Relaxed structures from a DFT study of a Ge dangling bond (backed by three Ge) near the interface of GeO2 on Ge(001)

They can include metastable forms and reference structures, such as a clean host or a free molecule. Learned potentials proposed many of the starting structures, and made any amorphous part.

A reaction's end (Ge124H8O64), relaxed in r2SCAN:
196
Lattice="11.3532 0 0 0 11.3532 0 0.4811 -0.3806 28.5721" pbc="T T T"
O 4.995 4.824 0.106
H 4.331 9.288 0.052
O 5.772 0.583 0.574
O 3.148 2.822 0.819
O 8.566 8.224 0.785
H 11.134 5.424 1.012
Ge 7.2 1.366 1.308
Ge 2.021 7.432 1.284
Ge 9.749 9.468 1.31
Ge 1.96 1.644 1.442
Ge 4.269 4.022 1.51
Ge 10.171 4.356 1.526
Ge 3.852 9.165 1.48
Ge 7.442 7.106 1.657
Ge 8.59 11.184 2.644
Ge 2.933 5.629 2.743
Ge 0.184 8.393 2.652
Ge 3.044 11.173 2.704
Ge 0.169 2.745 2.752
Ge 5.906 2.785 2.827
Ge 5.723 8.35 2.851
Ge 8.734 5.592 3.024
Ge 10.058 1.257 4.082
Ge 1.512 9.874 4.145
Ge 4.482 1.25 4.155
Ge 1.542 4.192 4.188
Ge 7.176 9.853 4.165
Ge 7.25 4.165 4.313
Ge 4.386 6.902 4.271
Ge 10.209 7.042 4.263
Ge 3.012 2.719 5.527
Ge 8.698 2.684 5.596
Ge 2.95 8.416 5.575
Ge 8.668 8.453 5.563
Ge 0.101 11.251 5.584
Ge 5.802 5.541 5.707
Ge 0.193 5.577 5.68
Ge 5.846 11.248 5.655
Ge 1.559 1.328 6.961
Ge 10.094 4.132 7.024
Ge 7.262 7.022 7.004
Ge 4.391 9.815 7.011
Ge 10.057 9.841 7.039
Ge 7.279 1.301 7.053
Ge 4.386 4.095 7.06
Ge 1.598 6.997 7.07
Ge 2.967 -0.098 8.387
Ge 0.173 2.728 8.434
Ge 8.659 5.575 8.402
Ge 5.833 8.414 8.435
Ge 11.487 8.404 8.441
Ge 8.672 -0.104 8.491
Ge 5.835 2.7 8.453
Ge 3.001 5.556 8.479
Ge 4.378 1.292 9.842
Ge 7.255 4.161 9.823
Ge 1.579 9.828 9.821
Ge 10.124 1.315 9.88
Ge 1.567 4.134 9.89
Ge 4.445 6.98 9.872
Ge 10.059 6.975 9.852
Ge 7.225 9.833 9.888
Ge 8.691 2.779 11.238
Ge 3.011 8.432 11.244
Ge 0.2 -0.13 11.271
Ge 5.759 -0.115 11.282
Ge 3.004 2.709 11.302
Ge 5.842 5.53 11.275
Ge 11.479 5.563 11.272
Ge 8.65 8.397 11.284
Ge 7.184 1.397 12.576
Ge 1.579 7.007 12.617
Ge 1.631 1.239 12.733
Ge 4.413 4.144 12.726
Ge 10.09 4.15 12.731
Ge 7.227 6.955 12.691
Ge 10.12 9.815 12.665
Ge 4.366 9.829 12.762
Ge 8.604 -0.045 13.877
Ge 11.547 2.665 14.074
Ge 2.948 5.592 14.06
Ge 8.681 5.618 14.136
Ge 5.753 8.328 14.105
Ge 11.587 8.401 14.096
Ge 5.841 2.731 14.156
Ge 3.011 -0.125 14.31
Ge 7.311 9.791 15.256
Ge 10.025 1.245 15.372
Ge 1.616 4.101 15.46
Ge 7.232 4.227 15.548
Ge 10.199 6.975 15.522
Ge 4.225 7.022 15.6
Ge 4.561 1.263 15.708
Ge 1.524 9.773 15.738
Ge 9.155 8.913 16.562
Ge 8.93 2.95 16.729
Ge 10.848 10.768 16.734
Ge 3.307 3.031 16.91
Ge 11.369 5.279 16.853
Ge 5.592 5.495 16.89
Ge 6.03 10.97 16.911
O 10.098 4.126 17.285
Ge 2.877 8.352 17.301
O 4.469 4.253 17.494
O 8.387 8.606 18.135
O 7.157 0.045 18.201
H 7.589 0.927 18.2
H 0.6 5.633 18.198
O 6.202 6.496 18.226
O 8.399 2.301 18.31
O 10.79 0.182 18.351
O 2.455 2.532 18.387
Ge 4.626 9.653 18.408
O 2.049 7.36 18.601
H 5.412 2.398 18.739
H 5.441 1.675 18.914
O 3.922 11.06 19.237
O 10.64 7.403 19.421
O 1.055 9.677 19.624
O 6.871 4.15 19.659
Ge 9.162 8.34 19.669
O 5.434 8.758 19.715
Ge 8.287 3.127 19.849
Ge 6.291 7.239 19.812
Ge 0.921 7.945 19.823
Ge 11.052 10.76 19.887
Ge 2.654 2.981 20.063
O 9.761 3.984 20.145
O 3.918 4.169 20.23
O 7.905 7.467 20.492
O 9.669 9.828 20.454
O 1.221 3.816 20.58
Ge 5.533 4.455 20.776
Ge 3.983 0.209 20.898
O 11.544 0.66 20.963
O 5.588 6.179 21.038
O 2.918 1.575 21.056
O 8.028 1.948 21.107
O 5.614 0.63 21.372
Ge 11.02 3.885 21.351
O 1.241 7.572 21.502
O 3.478 10.231 21.898
Ge 6.578 1.887 22.089
O 5.863 3.489 22.193
O 10.885 5.393 22.175
Ge 11.252 1.045 22.64
O 10.683 2.691 22.57
O 5.689 8.444 22.599
Ge 0.421 6.729 22.814
O 10.067 -0.062 23.226
Ge 4.41 9.518 23.185
O 3.39 2.844 23.613
O 10.439 7.571 23.627
O 1.298 0.955 23.685
O 7.027 1.5 23.715
O 7.698 6.436 23.717
Ge 6.111 7.198 23.784
O 1.699 6.266 23.921
H 3.913 3.542 24.027
O 4.669 6.16 23.974
O 3.216 8.644 24.115
O 5.013 10.843 24.158
Ge 6.567 0.094 24.637
Ge 2.087 2.229 24.59
Ge 9.232 6.737 24.62
Ge 3.186 6.957 24.567
O 7.922 10.338 24.624
Ge 9.524 -0.296 24.88
O 0.957 3.531 24.859
O 10.03 5.258 25.123
O 6.021 8.248 25.198
O 10.474 9.773 25.562
H 9.512 0.973 25.706
O 2.779 1.527 26.033
Ge 11.233 4.311 25.975
O 8.731 7.637 26.05
O 6.428 0.682 26.282
O 3.094 6.731 26.301
Ge 7.088 8.022 26.548
O 1.698 10.178 26.478
O 10.376 3.008 26.791
O 11.796 7.721 26.917
Ge 11.522 9.441 26.891
Ge 2.647 0.148 27.079
O 0.875 5.095 27.195
O 6.382 6.614 27.297
Ge 1.732 6.627 27.428
O 6.909 9.467 27.52
O 4.195 10.774 27.453
Ge 5.934 10.947 27.547
O 8.106 4.349 27.646
Ge 9.347 3.225 28.206
Ge 6.94 5.407 28.441
O 10.802 9.918 28.419
O 1.769 0.636 28.512
O 8.599 1.65 28.513

A reaction's end (Ge124H8O64), relaxed in r2SCAN:
196
Lattice="11.3532 0 0 0 11.3532 0 0.4811 -0.3806 28.5721" pbc="T T T"
O 4.996 4.818 0.108
H 4.338 9.287 0.055
O 5.778 0.559 0.576
O 3.145 2.819 0.822
O 8.567 8.225 0.784
H 11.136 5.421 1.018
Ge 7.197 1.361 1.305
Ge 2.02 7.432 1.276
Ge 9.751 9.468 1.309
Ge 1.958 1.642 1.449
Ge 4.266 4.02 1.512
Ge 10.17 4.353 1.525
Ge 3.852 9.166 1.48
Ge 7.441 7.107 1.654
Ge 8.589 11.184 2.644
Ge 2.93 5.63 2.741
Ge 0.183 8.39 2.651
Ge 3.043 11.172 2.709
Ge 0.165 2.744 2.755
Ge 5.903 2.78 2.826
Ge 5.722 8.35 2.851
Ge 8.731 5.59 3.021
Ge 10.054 1.258 4.085
Ge 1.509 9.873 4.146
Ge 4.479 1.25 4.158
Ge 1.538 4.194 4.189
Ge 7.174 9.854 4.165
Ge 7.245 4.164 4.311
Ge 4.382 6.904 4.27
Ge 10.205 7.041 4.262
Ge 3.007 2.721 5.529
Ge 8.692 2.685 5.597
Ge 2.947 8.417 5.576
Ge 8.664 8.453 5.564
Ge 0.098 11.251 5.585
Ge 5.798 5.542 5.706
Ge 0.188 5.578 5.683
Ge 5.842 11.248 5.656
Ge 1.553 1.329 6.964
Ge 10.086 4.133 7.027
Ge 7.256 7.023 7.006
Ge 4.386 9.817 7.014
Ge 10.052 9.843 7.04
Ge 7.271 1.304 7.054
Ge 4.379 4.101 7.061
Ge 1.593 7 7.071
Ge 2.961 -0.096 8.391
Ge 0.165 2.73 8.437
Ge 8.653 5.577 8.406
Ge 5.825 8.415 8.439
Ge 11.482 8.407 8.441
Ge 8.666 -0.101 8.491
Ge 5.829 2.706 8.453
Ge 2.994 5.561 8.481
Ge 4.37 1.303 9.841
Ge 7.246 4.165 9.827
Ge 1.573 9.829 9.825
Ge 10.114 1.318 9.882
Ge 1.556 4.142 9.891
Ge 4.435 6.985 9.879
Ge 10.057 6.978 9.854
Ge 7.223 9.834 9.889
Ge 8.688 2.789 11.242
Ge 5.757 -0.105 11.271
Ge 11.542 -0.13 11.271
Ge 2.99 2.719 11.302
Ge 5.831 5.532 11.281
Ge 11.473 5.569 11.281
Ge 2.999 8.434 11.257
Ge 8.649 8.396 11.287
Ge 7.181 1.402 12.57
Ge 1.567 7.008 12.643
Ge 1.601 1.258 12.725
Ge 4.389 4.159 12.734
Ge 10.08 4.163 12.743
Ge 7.224 6.955 12.692
Ge 10.119 9.811 12.674
Ge 4.361 9.851 12.751
Ge 8.608 -0.037 13.871
Ge 5.827 2.738 14.137
Ge 11.536 2.683 14.088
Ge 2.93 5.596 14.099
Ge 5.756 8.35 14.079
Ge 11.572 8.394 14.133
Ge 8.669 5.621 14.159
Ge 2.985 -0.1 14.283
Ge 7.325 9.783 15.238
Ge 10.018 1.249 15.377
Ge 1.623 4.073 15.509
Ge 7.216 4.206 15.549
Ge 10.191 6.953 15.58
Ge 4.252 7.059 15.581
Ge 4.538 1.266 15.67
Ge 1.541 9.797 15.735
Ge 9.168 8.937 16.569
Ge 10.867 10.784 16.735
Ge 8.873 2.9 16.759
Ge 6.048 11.027 16.819
Ge 11.345 5.225 16.904
Ge 5.609 5.533 16.87
Ge 3.355 3.041 16.964
O 10.033 4.1 17.295
Ge 2.94 8.412 17.283
O 4.377 4.404 17.472
H 7.054 0.423 17.692
O 6.273 6.533 18.189
O 8.389 8.864 18.177
O 8.26 2.259 18.315
H 0.547 5.569 18.267
O 10.78 0.182 18.364
O 2.469 2.564 18.428
Ge 4.727 9.697 18.398
H 6.266 2.125 18.545
O 2.082 7.41 18.551
H 5.063 1.199 18.875
O 5.365 2.124 18.903
O 4.072 -0.238 19.276
O 10.664 7.509 19.291
O 1.12 9.727 19.625
O 7.006 4.247 19.707
Ge 9.197 8.424 19.661
O 5.53 8.786 19.693
Ge 6.355 7.243 19.793
Ge 0.947 7.99 19.769
Ge 8.336 3.103 19.852
Ge 11.108 10.795 19.907
Ge 2.739 3.024 20.093
O 9.887 3.832 20.076
O 3.926 4.287 20.256
O 7.977 7.481 20.453
O 9.746 9.855 20.521
O 1.306 3.819 20.678
Ge 5.581 4.461 20.734
Ge 4.039 0.215 20.968
O 11.602 0.696 20.983
O 5.652 6.194 21.019
O 3.021 1.613 21.083
O 8.049 1.945 21.127
Ge 11.07 3.859 21.357
O 1.207 7.579 21.448
O 5.675 0.541 21.499
O 3.478 10.229 21.916
Ge 6.597 1.891 22.105
O 10.85 5.404 22.099
O 5.853 3.473 22.151
O 10.714 2.704 22.61
O 5.679 8.447 22.594
Ge 11.29 1.059 22.666
Ge 0.397 6.726 22.762
O 10.105 -0.058 23.234
Ge 4.412 9.517 23.212
O 3.429 2.856 23.648
O 10.423 7.563 23.592
O 1.338 0.97 23.707
O 7.688 6.419 23.69
O 7.021 1.543 23.75
Ge 6.099 7.18 23.758
O 4.652 6.146 23.939
O 1.684 6.264 23.859
H 3.93 3.581 24.041
O 3.209 8.634 24.121
O 5.007 10.833 24.203
Ge 3.166 6.938 24.533
Ge 6.563 0.116 24.643
Ge 2.116 2.25 24.615
Ge 9.222 6.725 24.591
O 7.918 10.358 24.596
Ge 9.523 -0.291 24.876
O 0.986 3.553 24.878
O 10.033 5.249 25.086
O 6.011 8.22 25.18
O 10.446 9.766 25.572
H 9.509 0.977 25.703
Ge 11.224 4.314 25.969
O 8.72 7.617 26.026
O 2.795 1.552 26.066
O 6.434 0.684 26.296
O 3.071 6.679 26.263
Ge 7.079 8.006 26.529
O 1.68 10.214 26.452
O 10.367 3.007 26.779
O 0.457 7.737 26.896
Ge 11.52 9.453 26.884
Ge 2.649 0.155 27.085
O 0.831 5.11 27.209
O 6.375 6.607 27.295
Ge 1.726 6.625 27.415
O 6.904 9.454 27.496
O 4.191 10.765 27.454
Ge 5.931 10.936 27.545
O 8.108 4.351 27.645
Ge 9.346 3.223 28.202
Ge 6.938 5.405 28.441
O 10.811 9.916 28.421
O 1.77 0.622 28.524
O 8.595 1.649 28.511

A reaction's end (Ge124H8O64), relaxed in r2SCAN:
196
Lattice="11.3532 0 0 0 11.3532 0 0.4811 -0.3806 28.5721" pbc="T T T"
O 4.977 4.836 0.098
H 4.324 9.265 0.054
O 5.767 0.566 0.604
O 3.142 2.817 0.813
O 8.556 8.215 0.78
H 11.121 5.418 1.009
Ge 7.2 1.362 1.317
Ge 2.01 7.429 1.29
Ge 9.74 9.459 1.306
Ge 1.949 1.64 1.433
Ge 4.26 4.021 1.501
Ge 10.16 4.351 1.53
Ge 3.841 9.156 1.483
Ge 7.429 7.098 1.653
Ge 8.583 11.174 2.645
Ge 0.158 2.737 2.748
Ge 2.921 5.62 2.742
Ge 0.17 8.385 2.654
Ge 3.029 11.168 2.697
Ge 5.896 2.784 2.822
Ge 5.711 8.341 2.852
Ge 8.718 5.585 3.023
Ge 4.466 1.246 4.143
Ge 10.047 1.249 4.082
Ge 1.498 9.868 4.142
Ge 1.528 4.183 4.186
Ge 7.163 9.846 4.163
Ge 7.236 4.158 4.314
Ge 4.372 6.893 4.271
Ge 10.193 7.034 4.261
Ge 2.996 2.709 5.522
Ge 8.681 2.673 5.595
Ge 2.933 8.407 5.572
Ge 8.65 8.442 5.561
Ge 5.823 11.242 5.644
Ge 11.44 11.24 5.584
Ge 5.786 5.531 5.708
Ge 0.174 5.567 5.675
Ge 1.544 1.318 6.958
Ge 7.25 1.292 7.046
Ge 10.075 4.124 7.023
Ge 7.246 7.011 7.004
Ge 4.374 9.807 7.005
Ge 10.038 9.83 7.035
Ge 4.366 4.083 7.057
Ge 1.577 6.987 7.064
Ge 2.95 -0.108 8.385
Ge 0.152 2.715 8.428
Ge 8.641 5.565 8.404
Ge 5.812 8.402 8.429
Ge 11.464 8.389 8.437
Ge 5.815 2.694 8.455
Ge 2.976 5.542 8.47
Ge 8.636 11.231 8.477
Ge 4.361 1.28 9.841
Ge 7.232 4.159 9.829
Ge 1.556 9.816 9.812
Ge 10.077 1.305 9.852
Ge 1.546 4.12 9.885
Ge 4.419 6.966 9.858
Ge 10.041 6.962 9.858
Ge 7.207 9.807 9.89
Ge 11.492 -0.147 11.228
Ge 8.666 2.767 11.235
Ge 2.985 8.41 11.232
Ge 5.743 -0.136 11.274
Ge 2.984 2.7 11.298
Ge 5.815 5.534 11.277
Ge 11.456 5.54 11.273
Ge 8.627 8.372 11.302
Ge 7.168 1.373 12.569
Ge 1.558 6.984 12.614
Ge 1.54 1.239 12.666
Ge 4.401 4.139 12.725
Ge 10.056 4.14 12.737
Ge 7.198 6.939 12.726
Ge 4.34 9.806 12.74
Ge 10.099 9.804 12.669
Ge 8.607 -0.038 13.889
Ge 5.815 2.696 14.138
Ge 11.523 2.665 14.074
Ge 2.938 5.588 14.068
Ge 5.745 8.35 14.134
Ge 11.551 8.361 14.095
Ge 2.873 -0.169 14.183
Ge 8.624 5.555 14.171
Ge 7.307 9.829 15.293
Ge 10.038 1.233 15.399
Ge 4.364 1.228 15.514
Ge 1.599 4.096 15.463
Ge 10.151 6.94 15.52
Ge 7.237 4.098 15.607
Ge 4.252 6.994 15.608
Ge 1.531 9.719 15.713
Ge 9.157 8.909 16.558
Ge 10.876 10.724 16.707
Ge 5.872 11.122 16.739
Ge 8.949 2.862 16.856
Ge 3.299 3.001 16.885
Ge 11.349 5.272 16.851
Ge 5.612 5.424 16.868
O 10.072 4.142 17.306
Ge 2.956 8.37 17.296
O 6.626 1.216 17.447
O 4.45 4.221 17.491
H 7.331 1.098 18.105
H 0.618 5.662 18.17
O 6.34 6.428 18.157
O 8.452 8.763 18.192
O 10.774 0.076 18.349
O 2.507 2.432 18.369
Ge 4.708 9.726 18.399
O 8.7 2.188 18.499
O 2.139 7.376 18.604
O 4.016 -0.246 19.267
O 10.725 7.405 19.378
H 7.583 10.76 19.357
O 6.788 3.936 19.578
O 5.532 8.745 19.637
O 1.143 9.685 19.644
Ge 6.361 7.21 19.726
Ge 9.243 8.315 19.685
Ge 1.002 7.95 19.82
H 7.222 -0.196 19.871
Ge 8.31 3.11 19.924
Ge 11.105 10.724 19.902
Ge 2.623 2.956 20.029
O 3.871 4.152 20.244
O 9.646 4.153 20.289
O 1.139 3.777 20.424
O 7.97 7.406 20.439
O 9.783 9.75 20.547
Ge 5.515 4.426 20.706
Ge 4.006 0.257 20.926
O 11.549 0.669 20.943
O 5.614 6.154 20.919
O 2.877 1.574 21.064
O 8.064 1.997 21.248
Ge 11.021 3.923 21.342
O 5.621 0.759 21.378
O 1.3 7.587 21.507
O 3.543 10.245 21.899
Ge 6.575 1.984 22.171
O 5.869 3.587 22.203
O 10.996 5.4 22.22
Ge 11.283 1.06 22.623
O 10.741 2.712 22.555
O 5.729 8.441 22.596
Ge 0.494 6.759 22.838
O 10.085 -0.028 23.223
Ge 4.463 9.528 23.192
O 3.413 2.84 23.612
O 1.323 0.951 23.676
O 7.756 6.464 23.725
O 10.502 7.586 23.65
O 6.972 1.599 23.808
Ge 6.167 7.219 23.802
O 1.768 6.289 23.945
H 3.913 3.564 24.009
O 4.728 6.182 24.008
O 3.271 8.665 24.131
O 5.051 10.867 24.151
Ge 2.11 2.22 24.59
Ge 9.287 6.755 24.638
Ge 3.247 6.983 24.6
O 7.945 10.404 24.623
Ge 6.578 0.141 24.678
Ge 9.556 -0.254 24.881
O 0.98 3.518 24.876
O 10.061 5.265 25.142
O 6.082 8.288 25.201
O 10.485 9.797 25.558
H 9.565 1.014 25.71
O 2.812 1.502 26.02
Ge 11.259 4.308 25.989
O 8.776 7.653 26.068
O 6.43 0.684 26.333
O 3.13 6.763 26.333
O 1.71 10.161 26.481
Ge 7.129 8.028 26.564
O 10.389 3.012 26.803
O 11.803 7.714 26.898
Ge 11.525 9.436 26.886
Ge 2.658 0.134 27.077
O 0.914 5.093 27.197
O 6.408 6.605 27.268
Ge 1.746 6.638 27.433
O 6.932 9.461 27.549
O 4.199 10.751 27.464
O 8.094 4.328 27.646
Ge 5.936 10.929 27.578
Ge 9.343 3.217 28.21
Ge 6.934 5.4 28.432
O 10.802 9.902 28.415
O 1.767 0.637 28.497
O 8.599 1.637 28.516

A reaction's end (Ge124H8O64), relaxed in HSE06:
196
Lattice="11.3532 0 0 0 11.3532 0 0.4811 -0.3806 28.5721" pbc="T T T"
O 4.993 4.851 0.143
H 4.319 9.299 0.073
O 5.8 0.531 0.597
O 8.577 8.235 0.815
O 3.154 2.823 0.857
H 11.153 5.419 1.025
Ge 7.202 1.348 1.33
Ge 2.022 7.425 1.295
Ge 9.762 9.472 1.33
Ge 1.964 1.647 1.464
Ge 4.271 4.027 1.53
Ge 10.182 4.356 1.538
Ge 3.849 9.165 1.505
Ge 7.448 7.112 1.66
Ge 0.188 8.386 2.667
Ge 3.04 11.172 2.726
Ge 8.599 11.182 2.667
Ge 0.171 2.744 2.769
Ge 5.906 2.776 2.837
Ge 2.933 5.63 2.76
Ge 5.728 8.348 2.864
Ge 8.734 5.59 3.028
Ge 10.064 1.255 4.1
Ge 4.481 1.248 4.168
Ge 1.543 4.191 4.203
Ge 1.513 9.867 4.159
Ge 7.179 9.851 4.18
Ge 7.253 4.158 4.318
Ge 4.389 6.902 4.284
Ge 10.209 7.037 4.272
Ge 3.014 2.718 5.537
Ge 8.701 2.681 5.606
Ge 2.953 8.415 5.585
Ge 8.67 8.448 5.571
Ge 0.104 11.245 5.598
Ge 5.806 5.535 5.714
Ge 0.192 5.575 5.691
Ge 5.846 11.247 5.665
Ge 1.563 1.324 6.968
Ge 10.095 4.129 7.035
Ge 7.267 7.016 7.009
Ge 4.393 9.814 7.02
Ge 10.057 9.835 7.048
Ge 7.277 1.301 7.061
Ge 4.388 4.092 7.068
Ge 1.6 6.997 7.077
Ge 2.97 -0.098 8.397
Ge 0.175 2.721 8.438
Ge 8.663 5.574 8.412
Ge 5.836 8.408 8.436
Ge 11.489 8.401 8.448
Ge 8.667 -0.112 8.492
Ge 5.839 2.703 8.465
Ge 3.002 5.553 8.48
Ge 4.384 1.291 9.85
Ge 7.255 4.169 9.836
Ge 1.58 9.826 9.826
Ge 10.115 1.31 9.872
Ge 1.571 4.13 9.89
Ge 4.445 6.978 9.869
Ge 10.067 6.971 9.863
Ge 7.231 9.818 9.894
Ge 8.696 2.779 11.235
Ge 3.017 8.428 11.242
Ge 5.768 -0.126 11.278
Ge 11.534 -0.136 11.261
Ge 3.007 2.713 11.305
Ge 5.838 5.542 11.286
Ge 11.489 5.555 11.277
Ge 8.654 8.384 11.298
Ge 7.196 1.387 12.562
Ge 1.595 6.996 12.62
Ge 1.601 1.248 12.7
Ge 10.094 4.146 12.732
Ge 4.415 4.153 12.735
Ge 7.224 6.957 12.717
Ge 10.123 9.803 12.675
Ge 4.373 9.822 12.756
Ge 8.62 -0.038 13.879
Ge 5.843 2.712 14.128
Ge 11.556 2.677 14.078
Ge 2.966 5.607 14.091
Ge 8.665 5.579 14.143
Ge 5.774 8.357 14.135
Ge 11.588 8.372 14.095
Ge 2.959 -0.134 14.237
Ge 7.309 9.85 15.293
Ge 10.05 1.243 15.375
Ge 1.615 4.113 15.481
Ge 10.183 6.945 15.513
Ge 4.481 1.248 15.594
Ge 7.25 4.149 15.562
Ge 4.273 7.035 15.627
Ge 1.553 9.752 15.7
Ge 9.186 8.925 16.518
Ge 10.896 10.751 16.697
Ge 6.007 -0.206 16.845
Ge 8.934 2.87 16.803
Ge 3.332 3.022 16.885
Ge 11.335 5.257 16.871
Ge 5.64 5.454 16.873
O 10.084 4.09 17.31
Ge 2.965 8.431 17.284
O 4.495 4.231 17.476
H 6.88 0.771 17.62
O 8.468 8.731 18.123
H 0.577 5.642 18.203
O 6.425 6.361 18.187
O 10.828 0.099 18.345
O 8.473 2.158 18.374
O 2.563 2.445 18.373
Ge 4.732 9.76 18.403
O 2.104 7.401 18.526
O 4.024 -0.248 19.309
O 10.691 7.472 19.338
H 7.915 -0.062 19.483
O 6.709 3.878 19.58
O 5.349 8.605 19.592
O 1.188 9.679 19.628
Ge 6.366 7.206 19.719
Ge 9.213 8.402 19.653
O 7.248 10.641 19.713
Ge 0.981 7.95 19.765
Ge 8.23 3.045 19.85
Ge 11.18 10.738 19.887
Ge 2.62 2.98 20.026
O 9.607 4.028 20.221
O 3.833 4.204 20.269
O 1.098 3.731 20.388
O 7.952 7.498 20.427
O 9.837 9.797 20.509
H 6.808 11.029 20.479
Ge 5.486 4.431 20.718
O 5.676 6.14 20.938
Ge 3.974 0.254 20.959
O 11.636 0.643 20.963
O 2.926 1.627 21.078
O 7.994 1.936 21.181
Ge 10.975 3.875 21.292
O 1.256 7.545 21.442
O 5.596 0.708 21.465
O 3.501 10.277 21.961
O 10.954 5.367 22.14
Ge 6.556 1.981 22.179
O 5.844 3.567 22.195
O 10.718 2.674 22.516
Ge 11.326 1.051 22.627
O 5.676 8.446 22.595
Ge 0.448 6.725 22.768
O 10.166 -0.063 23.239
Ge 4.434 9.53 23.226
O 10.458 7.535 23.594
O 1.361 1.007 23.679
O 3.424 2.908 23.68
O 7.709 6.439 23.685
O 6.968 1.604 23.807
Ge 6.123 7.194 23.758
O 1.729 6.291 23.873
O 4.68 6.17 23.962
H 3.921 3.625 24.085
O 3.252 8.65 24.154
O 5.064 10.843 24.188
Ge 2.115 2.267 24.622
Ge 9.241 6.723 24.587
Ge 3.2 6.956 24.561
O 7.954 10.428 24.586
Ge 6.585 0.148 24.681
Ge 9.57 -0.264 24.873
O 0.954 3.532 24.895
O 10.024 5.251 25.116
O 6.053 8.234 25.171
O 10.444 9.79 25.617
H 9.575 1.02 25.677
Ge 11.217 4.315 25.987
O 8.732 7.624 26.008
O 2.795 1.553 26.059
O 6.448 0.672 26.337
O 3.083 6.692 26.284
Ge 7.1 8.002 26.528
O 1.675 10.248 26.465
O 10.364 3.021 26.807
O 0.495 7.763 26.929
Ge 11.535 9.469 26.909
Ge 2.659 0.172 27.094
O 0.838 5.126 27.2
O 6.409 6.595 27.276
Ge 1.74 6.627 27.43
O 6.894 9.439 27.495
O 4.198 10.78 27.456
Ge 5.936 10.92 27.572
O 8.095 4.323 27.692
Ge 9.347 3.214 28.23
Ge 6.94 5.409 28.447
O 1.793 0.644 28.531
O 10.841 9.914 28.452
O 8.616 1.642 28.558
